Relaxed structures from a DFT study of a Ga dangling bond (backed by two As and one O) near the interface of Al2O3 on cation-terminated In0.5Ga0.5As(001)

They can include metastable forms and reference structures, such as a clean host or a free molecule. Learned potentials proposed many of the starting structures, and made any amorphous part.

A reaction's end (Al58As48ClGa28H2In28O98, net moment 1 μB), relaxed in r2SCAN:
263
Lattice="11.849 0 0 0 11.7451 0 0.4268 0.5867 31.418" pbc="T T T"
In 0.455 0.123 0.021
Ga 9.177 3.104 0.089
O 7.927 10.598 0.107
In 11.4 6.609 0.303
In 6.181 0.038 0.454
Ga 2.368 3.676 0.825
Ga 2.915 9.18 0.874
Ga 8.972 9.266 0.877
As 7.639 1.852 1.662
As 10.225 4.727 1.701
As 4.25 5.037 1.66
As 7.472 7.503 1.76
As 1.542 1.664 1.917
As 1.481 7.542 1.874
As 10.528 10.827 1.887
As 4.418 10.668 2.011
In 5.863 3.379 3.034
Ga 8.976 0.4 3.229
In 11.78 3.25 3.262
Ga 8.835 6.132 3.258
In 5.963 8.995 3.317
Ga 3.011 0.387 3.427
Ga 2.92 6.177 3.367
In 11.884 9.187 3.353
As 4.446 1.877 4.717
As 7.481 4.671 4.702
As 10.259 7.621 4.701
As 7.6 10.579 4.653
As 10.231 1.828 4.794
As 1.578 4.666 4.763
As 4.292 7.655 4.8
As 1.672 10.594 4.821
In 6.004 0.303 6.141
In 11.875 0.337 6.209
Ga 3.012 3.252 6.203
Ga 8.857 3.266 6.222
In 5.945 6.174 6.197
In 11.857 6.19 6.206
Ga 8.922 9.116 6.157
Ga 3.004 9.14 6.283
As 7.555 7.664 7.643
As 10.282 10.573 7.643
As 1.651 1.788 7.669
As 7.549 1.761 7.683
As 4.361 4.709 7.675
As 10.259 4.715 7.668
As 1.622 7.646 7.684
As 4.402 10.619 7.671
Ga 3.016 0.319 9.125
Ga 8.94 0.293 9.121
In 5.963 3.247 9.143
In 11.882 3.25 9.127
Ga 3.002 6.176 9.119
Ga 8.922 6.198 9.112
In 5.97 9.123 9.136
In 11.866 9.118 9.134
As 10.313 1.75 10.595
As 4.374 1.776 10.602
As 1.629 4.739 10.584
As 7.581 4.732 10.586
As 4.388 7.61 10.586
As 10.301 7.619 10.604
As 1.631 10.591 10.571
As 7.588 10.571 10.597
In 6.027 0.339 12.05
Ga 2.999 3.268 12.014
Ga 8.965 3.265 12.026
Ga 2.978 9.075 11.982
In 11.908 0.291 12.094
In 6.012 6.187 12.098
In 11.91 6.18 12.108
Ga 8.934 9.076 12.051
As 4.377 10.532 13.365
As 7.616 1.845 13.505
As 1.635 1.852 13.497
As 4.389 4.687 13.5
As 10.294 10.514 13.515
As 10.341 4.667 13.563
As 7.634 7.619 13.594
As 1.649 7.679 13.563
Ga 3.06 0.303 14.747
Ga 8.983 0.33 14.901
Ga 3.039 6.155 14.941
In 5.973 9.175 14.904
In 5.953 3.227 15.013
In 11.923 3.25 15.12
Ga 9.004 6.093 15.074
In 11.794 9.023 15.078
As 1.607 10.726 16.208
As 4.504 1.483 16.323
As 7.465 10.787 16.311
As 4.497 7.588 16.379
As 10.375 1.605 16.504
As 7.637 4.564 16.529
As 1.773 4.735 16.494
As 10.38 7.455 16.686
Ga 2.907 9.081 17.4
Ga 8.77 9.135 17.496
Ga 3.089 2.928 17.612
In 6.42 6.475 17.786
In 0.439 0.502 18.02
Ga 8.891 2.851 18
O 1.544 8.02 18.147
In 6.109 0.412 18.274
In 0.503 6.21 18.307
O 7.39 8.188 18.385
O 1.649 2.135 18.569
O 7.891 1.504 18.911
O 4.369 3.341 18.922
H 9.651 3.751 19.01
O 2.839 10.04 19.084
O 8.782 10.178 19.124
O 3.42 6.035 19.496
O 4.363 0.71 19.578
Al 1.39 9 19.587
O 5.758 10.26 19.676
O 0.782 4.635 19.753
Al 4.625 4.846 19.767
O 6.114 5.841 19.778
Al 7.253 9.315 19.761
O 11.535 9.338 19.829
O 11.712 11.761 19.953
Al 1.199 2.964 20.057
Al 10.237 10.648 20.122
Al 4.077 10.796 20.136
O 11.84 6.964 20.463
Al 4.423 2.254 20.552
Al 8.074 1.471 20.729
O 11.514 2.504 20.793
O 6.329 2.196 20.875
O 2.315 8.326 20.941
Al 3.159 6.825 20.982
O 9.634 0.492 21.107
O 2.651 2.936 21.072
Al 0.527 5.519 21.238
O 7.252 8.216 21.188
O 4.814 4.024 21.35
Al 6.257 6.718 21.348
Al 11.058 8.346 21.331
O 9.642 9.552 21.415
O 8.624 3.096 21.479
Al 11.478 0.853 21.629
O 3.249 10.616 21.795
Al 10.353 3.289 21.92
Al 6.766 3.684 21.881
O 7.402 11.912 21.89
O 2.19 5.669 21.981
O 4.611 6.941 21.976
O 4.363 1.2 22.142
O 11.031 4.906 22.217
O 6.994 5.432 22.33
O 1.31 0.919 22.365
Al 3.131 4.08 22.418
O 9.956 7.388 22.462
Al 8.55 8.548 22.487
O 0.392 9.049 22.514
Al 2.21 9.248 22.469
Al 6.045 1.084 22.573
Al 9.034 11.474 22.79
Al 2.937 12.11 22.794
O 10.916 11.436 23.032
O 11.073 2.301 23.215
O 6.58 2.69 23.331
Al 10.358 6.024 23.475
O 1.667 3.741 23.591
O 2.933 8.093 23.632
O 4.22 4.753 23.668
O 8.597 9.95 23.667
Al 1.114 2.05 23.772
Al 3.859 6.555 23.784
O 7.661 7.661 23.816
Al 11.858 10.214 23.817
O 8.886 1.158 23.925
Al 7.373 5.955 24.009
O 1.84 10.32 24.071
O 9.033 5.138 24.196
O 2.864 1.286 24.33
O 6.222 12.191 24.335
O 11.827 6.342 24.435
Al 7.378 1.767 24.578
Al 1.259 5.089 24.729
O 5.319 6.776 24.743
Al 10.38 1.642 24.859
Al 8.225 8.908 25.087
Al 2.456 8.972 25.101
O 12.155 1.412 25.198
Al 5.104 4.686 25.218
O 6.876 4.772 25.221
O 11.072 9.521 25.228
O 2.705 5.919 25.258
O 6.401 9.508 25.366
O 9.532 7.523 25.534
Al 8.618 4.107 25.67
Al 11.468 7.742 25.701
O 10.314 3.321 25.752
Al 6.122 11.193 25.797
Al 3.769 1.451 25.852
O 4.686 3.033 25.911
Al 5.441 8.132 25.892
O 7.888 2.495 26.052
O 1.302 8.29 26.215
O 3.78 8.737 26.221
O 9.814 12.199 26.229
O 1.112 4.275 26.305
O 4.616 11.757 26.482
O 8.639 9.659 26.685
Al 10.335 10.467 26.689
Al 0.798 1.01 26.806
O 4.615 5.339 26.915
Al 2.693 5.082 27.029
Al 9.438 6.626 27.047
O 12.152 11.137 27.041
O 2.451 1.465 27.081
Al 11.491 3.639 27.074
O 11.203 6.547 27.057
O 6.622 7.454 27.075
O 8.817 5 27.21
O 7.003 11.999 27.151
Al 8.523 1.206 27.313
Al 2.654 8.071 27.602
Al 4.95 3.622 27.683
O 11.634 2.043 27.844
O 1.973 6.424 27.99
Al 7.656 8.807 28.024
Al 5.674 6.303 28.135
O 3.202 3.779 28.211
O 10.86 9.429 28.214
O 4.973 2.016 28.341
Al 5.476 12.02 28.315
O 4.215 7.533 28.414
O 6.067 9.703 28.432
O 8.959 2.591 28.476
O 6.376 4.551 28.454
Al 12.16 6.189 28.465
O 8.905 7.434 28.453
Al 0.403 10.397 28.609
Al 3.146 1.91 28.698
Al 8.146 4.149 28.659
O 11.836 4.464 28.683
O 1.999 9.502 28.693
O 9.288 11.984 28.771
O 3.766 11.867 29.12
Al 10.563 1.427 29.168
Al 5.227 8.542 29.444
Al 10.014 8.453 29.458
O 8.45 9.468 29.51
O 6.248 7.103 29.729
O 11.47 7.171 29.693
O 11.789 11.774 29.681
Al 3.059 10.458 29.765
Al 8.122 11.134 29.77
O 6.573 12.011 29.807
O 1.852 2.143 29.939
Al 0.726 3.514 30.02
O 8.576 4.684 30.302
O 10.985 2.632 30.564
O 4.199 9.358 30.603
Cl 4.907 2.916 31.115
O 1.448 4.708 31.101
H 5.794 3.923 31.175
O 10.438 8.791 31.193
O 2.167 10.805 31.241
In 7.087 6.123 31.373

A reaction's end (Al58As48ClGa28H2In28O98, net moment 1 μB), relaxed in r2SCAN:
263
Lattice="11.849 0 0 0 11.7451 0 0.4268 0.5867 31.418" pbc="T T T"
In 0.45 0.098 0.007
Ga 9.215 3.081 0.061
O 7.866 10.624 0.11
In 11.4 6.638 0.317
In 6.073 0.149 0.354
Ga 2.47 3.359 0.612
H 4.573 5.772 0.901
Ga 2.932 9.2 0.879
Ga 8.932 9.3 0.871
As 7.659 1.829 1.6
As 10.223 4.737 1.679
As 7.459 7.565 1.802
As 1.492 1.611 1.946
As 4.022 4.802 1.925
As 1.488 7.571 1.882
As 10.511 10.83 1.868
As 4.424 10.709 1.993
In 6.013 3.354 3.023
Ga 8.977 0.405 3.219
In 11.79 3.274 3.233
Ga 8.848 6.171 3.248
In 5.961 9.069 3.331
Ga 3.008 0.391 3.422
In 11.882 9.224 3.351
Ga 2.826 6.241 3.469
As 4.452 1.919 4.68
As 7.507 4.718 4.714
As 10.264 7.653 4.702
As 7.596 10.626 4.677
As 10.226 1.858 4.773
As 1.528 4.678 4.809
As 4.288 7.702 4.808
As 1.671 10.616 4.834
In 5.986 0.352 6.146
In 11.863 0.368 6.2
Ga 3.019 3.272 6.199
Ga 8.863 3.281 6.225
In 5.933 6.202 6.196
In 11.826 6.22 6.239
Ga 8.919 9.143 6.16
Ga 2.993 9.166 6.301
As 7.553 7.684 7.642
As 10.283 10.598 7.644
As 1.652 1.807 7.662
As 7.546 1.788 7.69
As 4.361 4.73 7.675
As 10.247 4.729 7.687
As 1.618 7.665 7.697
As 4.399 10.646 7.675
Ga 3.011 0.339 9.128
Ga 8.937 0.313 9.123
In 11.888 3.267 9.13
Ga 3.001 6.193 9.125
Ga 8.91 6.217 9.123
In 5.969 9.146 9.136
In 11.862 9.142 9.142
In 5.962 3.271 9.15
As 4.372 1.795 10.603
As 10.314 1.767 10.596
As 1.63 4.754 10.589
As 7.575 4.752 10.599
As 4.388 7.63 10.586
As 10.298 7.637 10.607
As 1.63 10.612 10.577
As 7.588 10.589 10.599
Ga 2.999 3.282 12.019
Ga 8.966 3.28 12.029
Ga 2.977 9.091 11.983
In 11.904 0.307 12.1
In 6.024 0.355 12.05
In 6.007 6.207 12.106
In 11.907 6.196 12.11
Ga 8.932 9.092 12.055
As 4.378 10.545 13.366
As 1.636 1.865 13.5
As 7.617 1.857 13.506
As 4.388 4.7 13.504
As 10.294 10.527 13.519
As 10.342 4.68 13.565
As 7.634 7.634 13.6
As 1.649 7.692 13.564
Ga 3.06 0.313 14.749
Ga 8.983 0.342 14.905
Ga 3.037 6.167 14.944
In 5.972 9.189 14.909
In 5.954 3.238 15.014
In 11.924 3.261 15.123
Ga 9.004 6.104 15.077
In 11.794 9.033 15.081
As 1.61 10.732 16.209
As 4.509 1.488 16.32
As 7.469 10.794 16.316
As 4.497 7.597 16.38
As 10.379 1.614 16.505
As 7.639 4.572 16.53
As 1.775 4.743 16.496
As 10.384 7.461 16.689
Ga 2.906 9.086 17.404
Ga 8.773 9.139 17.499
Ga 3.091 2.931 17.609
In 6.419 6.48 17.786
In 0.439 0.503 18.023
Ga 8.894 2.856 18.002
O 1.545 8.024 18.15
In 6.113 0.414 18.277
In 0.507 6.212 18.313
O 7.391 8.191 18.384
O 1.652 2.135 18.564
O 7.902 1.501 18.908
O 4.373 3.339 18.918
H 9.65 3.76 19.011
O 2.841 10.04 19.089
O 8.787 10.175 19.129
O 3.422 6.03 19.498
O 4.364 0.705 19.573
Al 1.394 8.999 19.594
O 5.761 10.258 19.68
O 0.787 4.63 19.752
Al 4.629 4.842 19.766
O 6.115 5.84 19.775
Al 7.256 9.314 19.765
O 11.538 9.331 19.835
O 11.722 11.754 19.955
Al 1.203 2.959 20.055
Al 10.245 10.643 20.127
Al 4.082 10.793 20.139
Al 4.425 2.249 20.548
O 11.845 6.957 20.465
Al 8.085 1.46 20.726
O 11.519 2.496 20.788
O 6.336 2.183 20.867
O 2.32 8.321 20.945
Al 3.163 6.819 20.985
O 9.646 0.483 21.109
O 2.656 2.93 21.069
Al 0.533 5.511 21.238
O 7.256 8.208 21.188
O 4.822 4.013 21.345
Al 6.261 6.71 21.348
Al 11.063 8.338 21.335
O 9.646 9.549 21.424
O 8.631 3.085 21.475
Al 11.485 0.848 21.638
O 3.257 10.606 21.801
Al 10.359 3.278 21.919
Al 6.77 3.671 21.876
O 7.41 11.893 21.875
O 2.194 5.66 21.982
O 4.617 6.932 21.978
O 4.368 1.193 22.134
O 11.038 4.895 22.217
O 6.998 5.419 22.322
O 1.32 0.907 22.366
Al 3.133 4.07 22.418
O 9.961 7.378 22.462
Al 8.553 8.535 22.488
O 0.398 9.037 22.518
Al 2.216 9.238 22.476
Al 6.052 1.07 22.556
Al 9.04 11.451 22.785
Al 2.947 12.104 22.794
O 10.922 11.422 23.04
O 11.08 2.278 23.205
O 6.587 2.672 23.322
Al 10.363 6.012 23.474
O 1.669 3.729 23.589
O 2.94 8.08 23.637
O 4.224 4.741 23.664
O 8.597 9.933 23.673
Al 1.127 2.035 23.777
Al 3.861 6.54 23.788
O 7.665 7.641 23.811
Al 11.864 10.197 23.824
O 8.887 1.138 23.917
Al 7.38 5.934 24.002
O 1.843 10.302 24.081
O 9.038 5.116 24.181
O 2.87 1.277 24.331
O 6.225 12.167 24.309
O 11.828 6.325 24.441
Al 7.378 1.744 24.57
Al 1.261 5.072 24.731
O 5.321 6.753 24.749
Al 10.387 1.612 24.848
Al 8.228 8.882 25.088
Al 2.461 8.954 25.109
O 12.163 1.394 25.198
Al 5.107 4.674 25.218
O 6.882 4.753 25.213
O 11.072 9.497 25.23
O 2.708 5.9 25.26
O 6.404 9.475 25.364
O 9.529 7.497 25.54
O 10.316 3.292 25.734
Al 8.622 4.083 25.651
Al 11.471 7.724 25.708
Al 6.118 11.165 25.762
Al 3.772 1.439 25.86
O 4.686 3.023 25.9
Al 5.444 8.103 25.904
O 7.888 2.472 26.043
O 1.306 8.27 26.22
O 3.784 8.709 26.23
O 9.818 12.169 26.216
O 1.109 4.253 26.302
O 4.613 11.722 26.453
O 8.643 9.628 26.69
Al 10.336 10.445 26.69
Al 0.811 0.991 26.809
O 4.612 5.319 26.919
Al 2.694 5.052 27.034
O 12.156 11.118 27.039
O 2.462 1.442 27.093
Al 11.483 3.615 27.062
O 11.203 6.544 27.071
Al 9.439 6.607 27.057
O 6.627 7.427 27.087
O 7.002 11.96 27.113
O 8.838 4.971 27.191
Al 8.519 1.166 27.293
Al 2.657 8.041 27.607
Al 4.954 3.598 27.684
O 11.634 2.021 27.84
O 1.972 6.397 27.994
Al 7.657 8.79 28.027
Al 5.677 6.267 28.14
O 3.204 3.748 28.211
O 10.862 9.405 28.21
O 4.981 1.976 28.291
Al 5.47 11.987 28.273
O 6.399 4.523 28.417
O 4.218 7.504 28.424
O 6.071 9.667 28.444
O 8.965 2.543 28.455
Al 12.159 6.17 28.477
O 8.904 7.404 28.478
Al 8.151 4.099 28.616
Al 0.408 10.371 28.603
Al 3.174 1.882 28.723
O 11.816 4.445 28.669
O 2.001 9.472 28.694
O 9.278 11.941 28.753
Al 10.554 1.387 29.15
O 3.78 11.826 29.102
Al 10.018 8.446 29.464
Al 5.232 8.505 29.458
O 8.447 9.449 29.52
O 6.236 7.047 29.75
O 11.481 7.166 29.706
O 11.77 11.735 29.679
Al 3.068 10.427 29.759
Al 8.106 11.119 29.775
O 6.567 12.008 29.754
O 1.824 2.075 29.912
Al 0.723 3.464 29.972
O 8.651 4.653 30.231
O 10.983 2.594 30.545
O 4.205 9.331 30.613
Cl 4.764 2.976 31.051
O 1.504 4.608 31.051
O 10.408 8.784 31.207
O 2.169 10.784 31.23
In 7.388 6.165 31.262

A reaction's end (Al58As48ClGa28H2In28O98, net moment 1 μB), relaxed in r2SCAN:
263
Lattice="11.849 0 0 0 11.7451 0 0.4268 0.5867 31.418" pbc="T T T"
In 0.463 0.124 0.038
In 6.57 5.614 0
Ga 9.108 3.122 0.138
O 7.933 10.622 0.107
In 11.434 6.582 0.273
In 6.152 0.095 0.423
Ga 2.456 3.555 0.452
Ga 9.005 9.295 0.842
Ga 2.932 9.186 0.861
As 4.397 4.863 1.598
As 7.731 1.766 1.734
As 10.255 4.726 1.696
As 7.553 7.482 1.749
As 1.645 1.683 1.845
As 1.558 7.485 1.83
As 10.588 10.786 1.9
As 4.459 10.651 1.994
In 5.965 3.271 3.06
In 11.881 3.248 3.19
Ga 9.097 0.374 3.276
Ga 8.894 6.099 3.269
Ga 3.1 6.16 3.261
In 6.021 8.99 3.286
In 0.111 9.122 3.329
Ga 3.052 0.372 3.391
As 7.671 10.553 4.64
As 4.489 1.829 4.72
As 7.537 4.645 4.711
As 1.703 4.666 4.669
As 10.318 7.593 4.695
As 10.349 1.842 4.788
As 4.373 7.641 4.777
As 1.719 10.572 4.793
In 6.063 0.266 6.134
In 0.095 0.316 6.207
Ga 3.067 3.24 6.174
Ga 8.938 3.251 6.213
In 0.108 6.152 6.15
In 6.004 6.154 6.194
Ga 8.981 9.091 6.153
Ga 3.057 9.124 6.254
As 10.343 4.706 7.644
As 7.61 7.646 7.639
As 10.333 10.56 7.633
As 7.609 1.744 7.661
As 1.711 1.779 7.657
As 4.408 4.693 7.661
As 1.677 7.629 7.659
As 4.452 10.592 7.66
Ga 3.07 0.304 9.113
Ga 8.984 0.277 9.112
In 6.013 3.225 9.122
In 11.933 3.228 9.121
Ga 3.047 6.16 9.107
Ga 8.987 6.181 9.094
In 6.015 9.099 9.132
In 11.914 9.095 9.116
As 10.351 1.737 10.588
As 4.419 1.765 10.593
As 1.669 4.727 10.576
As 7.627 4.718 10.563
As 4.424 7.594 10.581
As 10.345 7.608 10.597
As 1.671 10.579 10.554
As 7.625 10.559 10.589
In 6.06 0.323 12.046
Ga 3.035 3.255 12.008
Ga 8.997 3.252 12.017
Ga 3.01 9.064 11.974
Ga 8.967 9.063 12.043
In 11.943 0.273 12.084
In 6.051 6.165 12.084
In 11.944 6.164 12.104
As 4.401 10.523 13.362
As 1.661 1.843 13.489
As 7.64 1.838 13.5
As 4.418 4.678 13.496
As 10.32 10.505 13.508
As 10.364 4.659 13.558
As 7.657 7.609 13.586
As 1.674 7.672 13.559
Ga 3.079 0.293 14.745
Ga 8.999 0.316 14.895
Ga 3.059 6.146 14.937
In 5.99 9.158 14.903
In 5.973 3.215 15.015
In 11.937 3.235 15.116
Ga 9.022 6.086 15.07
In 11.812 9.012 15.076
As 1.617 10.723 16.206
As 4.506 1.485 16.328
As 7.468 10.786 16.305
As 4.504 7.582 16.385
As 10.378 1.597 16.503
As 7.652 4.561 16.53
As 1.778 4.732 16.488
As 10.385 7.454 16.686
Ga 2.907 9.075 17.406
Ga 8.767 9.134 17.495
Ga 3.079 2.927 17.617
In 6.426 6.463 17.792
In 0.436 0.495 18.022
Ga 8.888 2.84 18.004
O 1.534 8.023 18.146
In 6.096 0.41 18.277
In 0.503 6.207 18.305
O 7.388 8.184 18.385
O 1.633 2.139 18.572
O 7.868 1.509 18.918
O 4.352 3.347 18.929
H 9.652 3.731 19.018
O 2.825 10.042 19.085
O 8.764 10.185 19.119
O 3.388 6.037 19.501
O 4.347 0.715 19.587
Al 1.37 9.004 19.584
O 5.743 10.265 19.668
O 0.751 4.638 19.756
Al 4.599 4.853 19.774
O 6.089 5.846 19.784
Al 7.238 9.316 19.756
O 11.517 9.348 19.827
O 11.686 11.773 19.954
Al 1.174 2.969 20.059
Al 10.214 10.657 20.123
Al 4.06 10.802 20.138
O 11.816 6.971 20.464
Al 4.399 2.26 20.561
Al 8.043 1.483 20.738
O 11.489 2.513 20.802
O 6.302 2.21 20.886
O 2.289 8.333 20.942
Al 3.126 6.828 20.987
O 9.605 0.502 21.11
O 2.625 2.941 21.074
Al 0.49 5.525 21.242
O 7.224 8.223 21.188
Al 11.033 8.353 21.33
O 4.783 4.034 21.359
Al 6.229 6.726 21.354
O 9.618 9.557 21.41
O 8.594 3.106 21.489
Al 11.451 0.861 21.632
O 3.224 10.626 21.795
Al 10.324 3.295 21.927
Al 6.738 3.696 21.896
O 7.372 11.926 21.901
O 2.155 5.672 21.984
O 4.581 6.942 21.977
O 4.333 1.211 22.155
O 10.991 4.916 22.223
O 6.959 5.445 22.346
O 1.28 0.928 22.373
Al 3.098 4.086 22.422
O 9.926 7.398 22.461
Al 8.523 8.56 22.487
O 0.365 9.06 22.515
Al 2.184 9.257 22.466
Al 6.015 1.095 22.59
Al 9.005 11.491 22.796
Al 2.906 12.116 22.803
O 10.887 11.448 23.032
O 11.04 2.312 23.225
O 6.548 2.702 23.346
Al 10.312 6.035 23.48
O 1.633 3.749 23.594
O 2.909 8.104 23.629
O 4.186 4.756 23.679
O 8.573 9.966 23.665
Al 1.078 2.059 23.781
Al 3.833 6.563 23.792
O 7.632 7.683 23.818
Al 11.831 10.226 23.815
O 8.852 1.171 23.935
Al 7.312 5.983 24.032
O 1.815 10.333 24.067
O 8.985 5.168 24.224
O 2.825 1.29 24.342
O 6.189 0.458 24.352
O 11.787 6.358 24.43
Al 7.347 1.777 24.595
Al 1.217 5.105 24.721
O 5.306 6.799 24.728
Al 10.34 1.661 24.872
Al 8.197 8.93 25.087
Al 2.428 8.982 25.095
O 12.117 1.437 25.214
Al 5.069 4.657 25.221
O 6.834 4.779 25.236
O 2.662 5.939 25.247
O 11.043 9.544 25.23
O 6.375 9.528 25.373
O 9.497 7.548 25.541
Al 8.569 4.128 25.696
Al 11.431 7.763 25.696
O 10.267 3.339 25.757
Al 6.089 11.209 25.819
Al 3.721 1.452 25.867
O 4.654 3.021 25.93
Al 5.418 8.147 25.892
O 7.852 2.51 26.068
O 1.271 8.307 26.209
O 3.752 8.746 26.216
O 9.774 12.225 26.246
O 1.071 4.29 26.3
O 4.579 11.771 26.506
O 8.611 9.681 26.688
Al 10.303 10.491 26.695
Al 0.752 1.033 26.825
O 4.561 5.345 26.891
Al 2.653 5.096 27.017
Al 9.403 6.633 27.045
O 11.168 6.562 27.042
O 2.406 1.485 27.099
Al 11.445 3.655 27.067
O 6.6 7.447 27.066
O 12.115 11.159 27.054
O 8.78 5.01 27.248
O 6.96 12.029 27.168
Al 8.479 1.24 27.339
Al 2.619 8.082 27.594
Al 4.903 3.638 27.699
O 11.577 2.063 27.859
O 1.938 6.437 27.982
Al 7.642 8.812 28.022
Al 5.632 6.305 28.109
O 3.155 3.802 28.213
O 10.832 9.444 28.215
Al 5.432 12.059 28.332
O 4.92 2.046 28.391
O 6.328 4.588 28.416
Al 12.124 6.198 28.445
O 4.184 7.531 28.399
O 6.054 9.669 28.407
O 8.87 2.625 28.535
O 8.881 7.442 28.455
Al 12.22 10.413 28.62
Al 3.096 1.936 28.721
Al 8.068 4.189 28.717
O 11.762 4.485 28.664
O 1.966 9.51 28.691
O 9.252 12.006 28.78
O 3.714 11.886 29.126
Al 10.525 1.436 29.198
Al 5.201 8.538 29.425
Al 10.001 8.456 29.458
O 8.433 9.465 29.522
O 6.195 7.079 29.738
O 11.437 7.167 29.678
O 11.762 11.792 29.701
Al 3.033 10.46 29.76
Al 8.099 11.13 29.776
O 6.529 11.946 29.801
O 1.781 2.187 29.939
Al 0.622 3.541 30.012
O 8.401 4.752 30.421
O 10.903 2.67 30.569
O 4.187 9.364 30.58
H 4.134 3.558 30.878
Cl 5.763 3.034 31.058
O 1.336 4.754 31.08
O 10.474 8.811 31.177
O 2.156 10.794 31.247
